Relaxed structures from a DFT study of these cases:
- tetraisopropoxohafnium adsorbed on a full inhibitor layer of (dimethylamino)trimethylsilane (bound by SiMe3(NMe2) → SiC5H14N* + ½ H2; 1.9 per nm²) on bare Ru(0001)
- the reaction Hf(OiPr)4 → C12H27HfO4* + H* (by C-H scission; Hf(OiPr)4 = tetraisopropoxohafnium) at a full inhibitor layer of (dimethylamino)trimethylsilane (bound by SiMe3(NMe2) → SiC5H14N* + ½ H2; 1.9 per nm²) on bare Ru(0001)
- the reaction [C5H14NSi]* + Hf(OiPr)4 → OiPr* + [C5H14NSi]Hf(OiPr)3* (Hf(OiPr)4 = tetraisopropoxohafnium) at a full inhibitor layer of (dimethylamino)trimethylsilane (bound by SiMe3(NMe2) → SiC5H14N* + ½ H2; 1.9 per nm²) on bare Ru(0001)
- tetraisopropoxohafnium adsorbed on a full inhibitor layer of (dimethylamino)trimethylsilane (bound by SiMe3(NMe2) → SiC5H14N* + ½ H2; 1.9 per nm²), less one molecule per cell, on bare Ru(0001)
- the reaction Hf(OiPr)4 → C12H27HfO4* + H* (by C-H scission; Hf(OiPr)4 = tetraisopropoxohafnium) at a full inhibitor layer of (dimethylamino)trimethylsilane (bound by SiMe3(NMe2) → SiC5H14N* + ½ H2; 1.9 per nm²), less one molecule per cell, on bare Ru(0001)

They can include metastable forms and reference structures, such as a clean host or a free molecule. Learned potentials proposed many of the starting structures, and made any amorphous part.

A slab (C27H70HfN3O4Ru100Si3), relaxed in r2SCAN+rVV10 with the first 50 atoms held:
208
Lattice="13.485 0 0 -6.7425 11.6784 0 0 0 32.5" pbc="T T F"
Ru 0 1.557 6
Ru 2.697 1.557 6
Ru 5.394 1.557 6
Ru 8.091 1.557 6
Ru 10.788 1.557 6
Ru -1.349 3.893 6
Ru 1.348 3.893 6
Ru 4.045 3.893 6
Ru 6.742 3.893 6
Ru 9.439 3.893 6
Ru -2.697 6.229 6
Ru 0 6.229 6
Ru 2.697 6.229 6
Ru 5.394 6.229 6
Ru 8.091 6.229 6
Ru -4.046 8.564 6
Ru -1.349 8.564 6
Ru 1.348 8.564 6
Ru 4.045 8.564 6
Ru 6.742 8.564 6
Ru -5.394 10.9 6
Ru -2.697 10.9 6
Ru 0 10.9 6
Ru 2.697 10.9 6
Ru 5.394 10.9 6
Ru 1.348 0.779 8.126
Ru 4.045 0.779 8.126
Ru 6.742 0.779 8.126
Ru 9.439 0.779 8.126
Ru 12.136 0.779 8.126
Ru 0 3.114 8.126
Ru 2.697 3.114 8.126
Ru 5.394 3.114 8.126
Ru 8.091 3.114 8.126
Ru 10.788 3.114 8.126
Ru -1.349 5.45 8.126
Ru 1.348 5.45 8.126
Ru 4.045 5.45 8.126
Ru 6.742 5.45 8.126
Ru 9.439 5.45 8.126
Ru -2.697 7.786 8.126
Ru 0 7.786 8.126
Ru 2.697 7.786 8.126
Ru 5.394 7.786 8.126
Ru 8.091 7.786 8.126
Ru -4.046 10.121 8.126
Ru -1.349 10.121 8.126
Ru 1.348 10.121 8.126
Ru 4.045 10.121 8.126
Ru 6.742 10.121 8.126
Ru 5.392 1.572 10.249
Ru 8.094 1.558 10.245
Ru 5.397 6.217 10.242
Ru 8.084 6.218 10.215
Ru -4.048 8.572 10.244
Ru -1.348 8.564 10.217
Ru 4.047 8.572 10.243
Ru 6.737 8.553 10.23
Ru -5.398 10.896 10.244
Ru -0.001 1.58 10.26
Ru 2.687 1.577 10.274
Ru 10.786 1.56 10.265
Ru -1.344 3.883 10.255
Ru 1.342 3.894 10.254
Ru 4.037 3.894 10.254
Ru 6.74 3.901 10.256
Ru 9.442 3.9 10.269
Ru -2.699 6.227 10.258
Ru 0.002 6.232 10.255
Ru 2.698 6.228 10.25
Ru 1.338 8.576 10.255
Ru -2.694 10.893 10.264
Ru 0.009 10.89 10.252
Ru 2.684 10.9 10.251
Ru 5.397 10.89 10.258
Ru 1.34 0.749 12.299
Ru 4.044 0.766 12.287
Ru 6.721 0.793 12.299
Ru 9.451 0.805 12.29
Ru 12.093 0.773 12.29
Ru 8.109 3.083 12.308
Ru 10.762 3.099 12.292
Ru 5.411 3.173 12.303
Ru -1.36 5.479 12.294
Ru 1.381 5.497 12.277
Ru 4.064 5.475 12.293
Ru 9.431 5.466 12.326
Ru -2.663 7.827 12.279
Ru -0.014 7.779 12.279
Ru 2.701 7.763 12.29
Ru 5.346 7.783 12.302
Ru 8.098 7.786 12.304
Ru -4.035 10.083 12.292
Ru 4.032 10.11 12.3
Ru -1.354 10.162 12.344
Ru 2.69 3.111 12.372
Ru -0.028 3.174 12.41
Ru 6.75 5.456 12.391
Ru 1.375 10.095 12.406
Ru 6.772 10.172 12.364
H 5.371 9.312 13.358
C 7.994 6.218 13.967
H 8.155 7.366 14.149
C -1.158 11.481 14.058
H 0.875 0.583 14.241
H 6.37 0.645 14.187
H 9.065 5.791 14.168
C -6.528 11.341 14.153
H 12.68 0.054 14.367
H -1.792 4.925 14.433
H 4.677 0.256 14.51
C 2.757 2.681 14.47
H -0.166 5.698 14.538
H 2.749 1.605 14.679
H 8.345 2.971 14.663
H 5.829 3.129 14.692
H -4.145 9.951 14.721
N 1.352 10.091 14.741
H 11.439 2.572 14.841
H 3.719 3.057 14.829
N -0.185 3.58 14.761
H -1.027 7.899 14.796
H 8.596 0.473 14.913
C -0.801 4.905 14.94
H 1.343 7.977 14.893
H 2.95 8.72 14.948
H 3.231 11.043 14.866
H 2.244 5.867 14.95
H 4.928 6.423 15.167
H 6.94 9.466 15.219
C 1.908 8.827 15.274
Si -0.378 10.288 15.271
C 2.216 11.178 15.256
C -1.109 2.628 15.413
C 7.336 10.477 15.37
H -0.68 1.633 15.465
Si 1.495 3.537 15.496
C -1.169 8.627 15.599
C -4.649 10.405 15.588
C 8.307 3.31 15.728
Si 7.288 5.844 15.689
H -2.249 8.772 15.698
H -4.239 11.407 15.749
C 5.928 3.441 15.76
H 9.242 3.842 15.92
C 2.045 5.288 15.86
H 5.072 4.069 16.004
N 7.162 4.141 15.997
H -1.002 5.126 16
C 5.635 6.646 15.971
H 5.734 7.734 16.023
H 8.289 2.405 16.347
H 5.873 2.528 16.365
H -1.339 2.95 16.436
H 2.991 5.222 16.407
H 1.89 8.819 16.374
H 2.261 11.166 16.354
H 1.341 5.843 16.484
H -0.793 8.212 16.541
H -4.422 9.797 16.466
O 6.731 11.014 16.533
H 9.541 6.115 16.751
H 8.626 7.616 16.78
H 6.747 0.47 16.922
H 5.213 6.307 16.921
C 8.542 6.533 16.903
C -0.396 11.134 16.952
H 1.069 1.626 17.065
C 1.348 2.678 17.165
H -1.438 11.202 17.284
H 2.332 2.717 17.644
H 0.149 10.574 17.717
H 10.26 2.735 17.781
H 0.633 3.159 17.838
H 3.528 7.73 17.755
H 8.244 6.33 17.935
O 11.259 0.983 18.021
O 4.441 9.505 18.11
Hf 5.583 11.051 18.08
H 8.66 0.875 18.268
C 10.469 2.007 18.577
C 3.789 8.365 18.614
H -4.432 11.508 18.562
H 1.893 9.39 18.661
H 5.648 7.339 19.005
C 9.152 1.43 19.068
H -4.545 9.811 19.057
H -1.305 3.1 19.312
C 2.513 8.785 19.325
H 8.478 2.221 19.404
C -4.437 10.834 19.423
C 4.728 7.599 19.532
H 1.935 7.914 19.643
C 11.236 2.702 19.689
O 6.673 11.047 19.662
H 9.328 0.743 19.9
H 4.26 6.679 19.89
H -3.479 10.92 19.939
H 1.257 1.64 20.043
H 10.654 3.526 20.109
H 2.753 9.385 20.206
C -5.588 11.192 20.349
H 4.991 8.216 20.395
H 11.462 1.99 20.487
C 1.268 0.934 20.877
H -5.601 10.492 21.196
H 2.197 1.068 21.435
H 0.431 1.164 21.536

A slab (C15H42N3Ru100Si3), relaxed in r2SCAN+rVV10 with the first 50 atoms held:
163
Lattice="13.485 0 0 -6.7425 11.6784 0 0 0 25" pbc="T T F"
Ru 0 1.557 6
Ru 2.697 1.557 6
Ru 5.394 1.557 6
Ru 8.091 1.557 6
Ru 10.788 1.557 6
Ru -1.349 3.893 6
Ru 1.348 3.893 6
Ru 4.045 3.893 6
Ru 6.742 3.893 6
Ru 9.439 3.893 6
Ru -2.697 6.229 6
Ru 0 6.229 6
Ru 2.697 6.229 6
Ru 5.394 6.229 6
Ru 8.091 6.229 6
Ru -4.046 8.564 6
Ru -1.349 8.564 6
Ru 1.348 8.564 6
Ru 4.045 8.564 6
Ru 6.742 8.564 6
Ru -5.394 10.9 6
Ru -2.697 10.9 6
Ru 0 10.9 6
Ru 2.697 10.9 6
Ru 5.394 10.9 6
Ru 1.348 0.779 8.126
Ru 4.045 0.779 8.126
Ru 6.742 0.779 8.126
Ru 9.439 0.779 8.126
Ru 12.136 0.779 8.126
Ru 0 3.114 8.126
Ru 2.697 3.114 8.126
Ru 5.394 3.114 8.126
Ru 8.091 3.114 8.126
Ru 10.788 3.114 8.126
Ru -1.349 5.45 8.126
Ru 1.348 5.45 8.126
Ru 4.045 5.45 8.126
Ru 6.742 5.45 8.126
Ru 9.439 5.45 8.126
Ru -2.697 7.786 8.126
Ru 0 7.786 8.126
Ru 2.697 7.786 8.126
Ru 5.394 7.786 8.126
Ru 8.091 7.786 8.126
Ru -4.046 10.121 8.126
Ru -1.349 10.121 8.126
Ru 1.348 10.121 8.126
Ru 4.045 10.121 8.126
Ru 6.742 10.121 8.126
Ru 2.689 1.578 10.248
Ru 5.398 1.569 10.246
Ru 8.092 1.554 10.245
Ru -1.346 3.89 10.246
Ru 4.043 3.899 10.244
Ru 6.74 3.901 10.248
Ru 5.397 6.224 10.246
Ru 8.078 6.224 10.216
Ru -4.047 8.572 10.249
Ru -1.349 8.561 10.223
Ru 4.039 8.569 10.242
Ru 0 1.564 10.265
Ru 10.787 1.558 10.255
Ru 1.343 3.893 10.262
Ru 9.436 3.898 10.266
Ru -2.702 6.224 10.258
Ru 0.001 6.227 10.259
Ru 2.7 6.228 10.256
Ru 1.341 8.57 10.259
Ru 6.742 8.571 10.256
Ru -5.396 10.906 10.253
Ru -2.694 10.887 10.258
Ru 0.012 10.886 10.256
Ru 2.69 10.893 10.255
Ru 5.396 10.9 10.259
Ru 12.113 0.748 12.292
Ru 1.386 0.78 12.332
Ru 4.044 0.765 12.269
Ru 6.729 0.778 12.298
Ru 9.463 0.805 12.289
Ru 8.11 3.081 12.3
Ru 10.753 3.113 12.281
Ru 5.409 3.155 12.309
Ru -1.358 5.481 12.289
Ru 1.357 5.48 12.298
Ru 4.058 5.455 12.293
Ru 9.435 5.453 12.328
Ru -2.668 7.819 12.287
Ru -0.021 7.76 12.29
Ru 2.713 7.76 12.291
Ru 5.355 7.809 12.291
Ru 8.089 7.8 12.33
Ru -4.065 10.095 12.297
Ru 4.084 10.114 12.292
Ru 6.74 10.122 12.305
Ru -1.352 10.16 12.342
Ru -0.066 3.137 12.392
Ru 2.678 3.099 12.355
Ru 6.739 5.456 12.375
Ru 1.393 10.088 12.408
C 7.976 6.203 13.964
C -1.102 11.382 14.107
H 6.389 0.572 14.214
C 2.362 2.043 14.204
H 9.021 5.748 14.193
H 8.146 7.338 14.181
H 1.734 1.087 14.28
H 5.756 2.999 14.445
H 4.725 0.105 14.575
H 3.311 1.744 14.671
H 11.52 1.806 14.691
N -0.298 3.104 14.709
H 1.655 5.594 14.665
H -0.723 7.756 14.745
N 1.456 10.081 14.728
H 8.248 2.862 14.836
H -0.71 5.186 14.824
H 3.266 11.161 14.825
H 8.556 0.496 14.863
H -0.406 0.981 14.878
H -2.134 4.133 14.864
H 1.606 7.969 14.91
H 3.151 8.835 14.909
H 4.758 6.418 15.084
C -0.976 1.87 15.164
C -1.1 4.239 15.21
C 2.245 11.234 15.217
Si 1.401 3.165 15.325
C 2.113 8.867 15.262
Si -0.273 10.183 15.275
C 5.677 3.423 15.489
H 4.813 4.083 15.5
C 1.889 4.954 15.529
C -0.988 8.477 15.527
H -2.081 8.55 15.512
Si 7.121 5.805 15.614
H 5.707 7.798 15.596
H 2.967 5.036 15.682
C 5.521 6.738 15.798
C 8.028 3.234 15.859
N 6.873 4.105 15.88
H 5.486 2.558 16.14
H 8.919 3.752 16.219
H 12.374 1.873 16.254
H -1.099 4.271 16.31
H 2.289 11.246 16.315
H 1.394 5.377 16.41
H 2.122 8.876 16.363
H 7.86 2.357 16.497
H -0.679 8.078 16.499
H 9.326 5.985 16.8
H 5.128 6.647 16.816
C 8.321 6.396 16.93
H 8.414 7.484 16.873
H 6.743 0.321 17.002
C -0.292 10.948 16.995
H 1.229 1.39 17.097
C 1.429 2.462 17.071
H -1.314 10.889 17.382
H 2.427 2.621 17.49
H 0.719 2.96 17.738
H 0.348 10.41 17.7
H 7.975 6.137 17.933

A slab (C27H70HfN3O4Ru100Si3), relaxed in r2SCAN+rVV10 with the first 50 atoms held:
208
Lattice="13.485 0 0 -6.7425 11.6784 0 0 0 32.5" pbc="T T F"
Ru 0 1.557 6
Ru 2.697 1.557 6
Ru 5.394 1.557 6
Ru 8.091 1.557 6
Ru 10.788 1.557 6
Ru -1.349 3.893 6
Ru 1.348 3.893 6
Ru 4.045 3.893 6
Ru 6.742 3.893 6
Ru 9.439 3.893 6
Ru -2.697 6.229 6
Ru 0 6.229 6
Ru 2.697 6.229 6
Ru 5.394 6.229 6
Ru 8.091 6.229 6
Ru -4.046 8.564 6
Ru -1.349 8.564 6
Ru 1.348 8.564 6
Ru 4.045 8.564 6
Ru 6.742 8.564 6
Ru -5.394 10.9 6
Ru -2.697 10.9 6
Ru 0 10.9 6
Ru 2.697 10.9 6
Ru 5.394 10.9 6
Ru 1.348 0.779 8.126
Ru 4.045 0.779 8.126
Ru 6.742 0.779 8.126
Ru 9.439 0.779 8.126
Ru 12.136 0.779 8.126
Ru 0 3.114 8.126
Ru 2.697 3.114 8.126
Ru 5.394 3.114 8.126
Ru 8.091 3.114 8.126
Ru 10.788 3.114 8.126
Ru -1.349 5.45 8.126
Ru 1.348 5.45 8.126
Ru 4.045 5.45 8.126
Ru 6.742 5.45 8.126
Ru 9.439 5.45 8.126
Ru -2.697 7.786 8.126
Ru 0 7.786 8.126
Ru 2.697 7.786 8.126
Ru 5.394 7.786 8.126
Ru 8.091 7.786 8.126
Ru -4.046 10.121 8.126
Ru -1.349 10.121 8.126
Ru 1.348 10.121 8.126
Ru 4.045 10.121 8.126
Ru 6.742 10.121 8.126
Ru 4.041 3.886 10.247
Ru -2.685 6.232 10.245
Ru 2.694 6.226 10.229
Ru 8.086 6.221 10.235
Ru 1.343 8.56 10.241
Ru 4.041 8.579 10.247
Ru 6.739 8.56 10.241
Ru -0.005 10.904 10.23
Ru -0.001 1.546 10.296
Ru 2.693 1.561 10.278
Ru 5.395 1.567 10.254
Ru 8.091 1.565 10.251
Ru 10.804 1.556 10.275
Ru -1.348 3.893 10.262
Ru 1.354 3.886 10.253
Ru 6.739 3.905 10.267
Ru 9.441 3.89 10.251
Ru -0.005 6.237 10.253
Ru 5.399 6.216 10.258
Ru -4.036 8.543 10.258
Ru -1.345 8.548 10.26
Ru -5.402 10.912 10.265
Ru -2.697 10.906 10.251
Ru 2.702 10.9 10.253
Ru 5.386 10.924 10.269
Ru 4.088 0.79 12.318
Ru 6.757 0.8 12.278
Ru 9.416 0.777 12.302
Ru 5.423 3.124 12.29
Ru 8.064 3.094 12.278
Ru 10.793 3.133 12.298
Ru -0.015 3.15 12.294
Ru 4.038 5.447 12.275
Ru 9.456 5.45 12.288
Ru -1.336 5.452 12.291
Ru 1.36 5.47 12.258
Ru 2.72 7.784 12.271
Ru 5.333 7.777 12.269
Ru 8.045 7.838 12.291
Ru -4.037 10.111 12.26
Ru -1.332 10.146 12.259
Ru 1.361 10.133 12.27
Ru 4.037 10.089 12.286
Ru 6.719 10.061 12.314
Ru 1.37 0.748 12.369
Ru 12.106 0.777 12.422
Ru 2.69 3.127 12.373
Ru 6.763 5.463 12.411
Ru -2.666 7.827 12.369
Ru 0.047 7.807 12.401
H 4.717 0.314 14.213
H 0.583 0.725 14.215
H 9.315 6.25 14.202
C 7.527 8.778 14.172
H 9.102 0.709 14.324
H 6.688 9.543 14.276
H 10.235 2.872 14.369
H 1.418 9.881 14.425
H 0.328 2.825 14.514
H 0.816 4.537 14.523
H 8.964 4.474 14.456
C -2.633 8.405 14.466
N 2.433 3.186 14.611
H 3.213 5.148 14.584
H -5.082 9.238 14.642
H -2.605 9.5 14.618
H -1.423 5.217 14.665
N 7.305 5.74 14.717
H 4.517 7.037 14.661
N 0.278 8.113 14.681
H -0.328 10.158 14.726
C 8.746 5.493 14.794
H 2.35 7.74 14.775
C 1.412 0.466 14.92
O 12.02 0.784 14.853
C 1.045 3.552 14.938
H -3.581 8.088 14.909
H -5.009 11.106 14.861
H 1.329 6.311 14.969
C 0.527 9.531 14.988
C 4.466 0.866 15.148
H 6.76 3.748 15.139
H 4.345 3.873 15.053
H 3.182 10.984 15.111
C 9.64 0.349 15.231
C 3.322 4.217 15.161
C 1.419 7.362 15.222
H 5.275 1.579 15.317
Si 6.895 7.419 15.283
Si 2.766 1.591 15.405
C 10.605 2.67 15.394
Si -1.286 7.63 15.437
C 10.852 1.191 15.548
C 5.05 7.488 15.506
H 11.519 3.232 15.562
C 6.675 4.739 15.599
C -1.388 5.782 15.608
H 4.749 8.537 15.563
H 5.63 4.981 15.742
H 9.125 5.582 15.823
H 4.538 0.087 15.922
H 8.881 0.432 16.018
H 0.871 3.567 16.022
H 9.825 3.021 16.078
H 0.768 9.674 16.05
H 3.099 4.429 16.216
H -0.562 5.401 16.211
H -2.307 5.551 16.154
H 1.494 7.475 16.313
H 4.735 6.988 16.428
Hf 13.233 0.298 16.604
H 11.013 1.028 16.634
H 7.166 4.722 16.582
H 3.019 9.146 16.775
H 8.786 7.591 16.935
C 7.695 7.629 16.967
O 5.202 10.547 17.041
C 2.902 2.029 17.23
C -1.18 8.204 17.231
H 7.422 8.625 17.328
H 3.801 2.626 17.407
H -1.211 9.287 17.354
O -0.458 1.999 17.516
H -1.671 3.632 17.65
H -3.643 9.604 17.577
H 2.042 2.547 17.653
H 7.347 6.895 17.699
H -0.268 7.835 17.713
H 3.009 1.1 17.783
H -2.023 7.791 17.791
C 3.183 9.509 17.788
O -5.641 11.206 17.786
H 2.648 10.457 17.903
H 5.172 8.74 17.988
C 4.669 9.718 18.044
H 0.651 4.338 18.175
C -1.053 3.001 18.304
H -2.933 11.006 18.387
H 2.761 8.787 18.492
C -3.611 10.158 18.514
H 10.756 1.768 18.891
C 0.017 3.879 18.937
C -5.011 10.621 18.887
H -5.583 9.725 19.181
H -3.192 9.51 19.288
C 11.527 2.385 19.359
C 4.891 10.287 19.437
H -0.443 4.678 19.522
H 4.353 11.231 19.546
H 0.653 3.283 19.597
H 5.948 10.469 19.62
H 2.343 0.786 19.842
H 11.034 3.162 19.948
H 12.111 1.753 20.033
C -4.993 11.578 20.074
H 4.522 9.595 20.198
H 0.738 0.229 20.32
H -4.563 11.092 20.953

A slab (C15H42N3Ru100Si3), relaxed in r2SCAN+rVV10 with the first 50 atoms held:
163
Lattice="13.485 0 0 -6.7425 11.6784 0 0 0 25" pbc="T T F"
Ru 0 1.557 6
Ru 2.697 1.557 6
Ru 5.394 1.557 6
Ru 8.091 1.557 6
Ru 10.788 1.557 6
Ru -1.349 3.893 6
Ru 1.348 3.893 6
Ru 4.045 3.893 6
Ru 6.742 3.893 6
Ru 9.439 3.893 6
Ru -2.697 6.229 6
Ru 0 6.229 6
Ru 2.697 6.229 6
Ru 5.394 6.229 6
Ru 8.091 6.229 6
Ru -4.046 8.564 6
Ru -1.349 8.564 6
Ru 1.348 8.564 6
Ru 4.045 8.564 6
Ru 6.742 8.564 6
Ru -5.394 10.9 6
Ru -2.697 10.9 6
Ru 0 10.9 6
Ru 2.697 10.9 6
Ru 5.394 10.9 6
Ru 1.348 0.779 8.126
Ru 4.045 0.779 8.126
Ru 6.742 0.779 8.126
Ru 9.439 0.779 8.126
Ru 12.136 0.779 8.126
Ru 0 3.114 8.126
Ru 2.697 3.114 8.126
Ru 5.394 3.114 8.126
Ru 8.091 3.114 8.126
Ru 10.788 3.114 8.126
Ru -1.349 5.45 8.126
Ru 1.348 5.45 8.126
Ru 4.045 5.45 8.126
Ru 6.742 5.45 8.126
Ru 9.439 5.45 8.126
Ru -2.697 7.786 8.126
Ru 0 7.786 8.126
Ru 2.697 7.786 8.126
Ru 5.394 7.786 8.126
Ru 8.091 7.786 8.126
Ru -4.046 10.121 8.126
Ru -1.349 10.121 8.126
Ru 1.348 10.121 8.126
Ru 4.045 10.121 8.126
Ru 6.742 10.121 8.126
Ru -0.008 1.557 10.235
Ru 5.403 1.553 10.249
Ru 0.001 6.225 10.246
Ru 2.698 6.225 10.244
Ru 8.088 6.219 10.248
Ru 1.349 8.562 10.245
Ru 4.042 8.57 10.243
Ru 6.753 8.558 10.244
Ru -5.405 10.919 10.249
Ru -2.681 10.903 10.246
Ru 0.003 10.886 10.214
Ru 8.104 1.544 10.25
Ru 2.683 1.562 10.257
Ru 10.783 1.551 10.266
Ru -1.35 3.893 10.262
Ru 1.345 3.894 10.254
Ru 4.052 3.896 10.26
Ru 6.736 3.914 10.272
Ru 9.445 3.894 10.253
Ru -2.693 6.23 10.264
Ru 5.403 6.222 10.262
Ru -4.044 8.553 10.259
Ru -1.353 8.561 10.25
Ru 2.696 10.902 10.258
Ru 5.394 10.915 10.252
Ru 4.028 0.784 12.307
Ru 6.759 0.798 12.306
Ru 12.164 0.779 12.294
Ru -0.006 3.112 12.316
Ru 5.391 3.104 12.307
Ru 8.087 3.105 12.29
Ru 10.813 3.131 12.298
Ru 2.696 3.161 12.311
Ru -1.35 5.453 12.31
Ru 1.355 5.474 12.293
Ru 4.027 5.461 12.294
Ru 9.477 5.456 12.299
Ru -2.661 7.781 12.303
Ru -0.005 7.786 12.304
Ru 2.681 7.78 12.292
Ru 5.337 7.789 12.275
Ru 8.082 7.829 12.328
Ru -4.005 10.139 12.281
Ru -1.311 10.095 12.286
Ru 1.337 10.093 12.282
Ru 4.049 10.114 12.282
Ru 6.723 10.078 12.33
Ru 9.465 0.742 12.407
Ru 1.39 0.767 12.372
Ru 6.745 5.503 12.434
C 6.891 2.034 14.024
C 2.609 0.16 14.052
H 3.658 0.621 14.216
H 7.643 2.893 14.16
C 7.552 8.754 14.2
H 6.857 9.657 14.265
H -3.932 10.74 14.258
H 5.931 2.445 14.41
H 0.343 3.259 14.457
H 2.965 3.447 14.462
N 9.385 0.667 14.743
H 4.256 7.647 14.708
H -5.006 9.092 14.677
H 11.263 1.61 14.847
H 8.589 4.444 14.826
N 6.969 5.814 14.817
H 9.067 6.14 14.814
H 0.28 10.141 14.836
H 9.901 2.721 14.945
H 2.588 10.224 14.913
H 4.204 10.938 14.852
H 5.003 5.113 15.141
C 8.339 5.428 15.224
C 3.19 11.069 15.249
H 12.992 0.083 15.29
Si 7.655 0.87 15.268
C 10.259 1.739 15.264
Si 6.717 7.54 15.327
H 6.278 3.935 15.49
C 0.474 3.093 15.563
C 2.856 3.233 15.562
C 6 4.982 15.563
C 4.895 7.855 15.575
C 0.075 10.914 15.582
H -1.008 11.077 15.562
Si 1.87 0.698 15.722
H 4.774 8.913 15.823
N 1.709 2.426 15.866
H -0.386 2.522 15.908
H 3.783 2.748 15.878
H 0.45 4.094 16.006
H 2.787 4.22 16.036
C -6.533 11.634 16.117
H 8.446 5.406 16.316
H 7.05 10.566 16.314
H 3.244 11.069 16.349
H 10.319 1.709 16.36
H 4.518 7.268 16.418
H 5.983 5.241 16.632
H 0.34 10.53 16.573
H 4.068 0.651 16.926
C 7.67 1.731 16.943
H 8.076 2.743 16.909
H -3.452 10.752 16.944
C 3.102 0.148 17.024
H -0.2 0.427 17.015
C 7.495 7.717 17.035
H 8.586 7.756 16.994
H 6.639 1.801 17.305
H 7.15 8.657 17.474
H 8.231 1.164 17.692
H 7.211 6.921 17.728
H 2.723 0.353 18.028
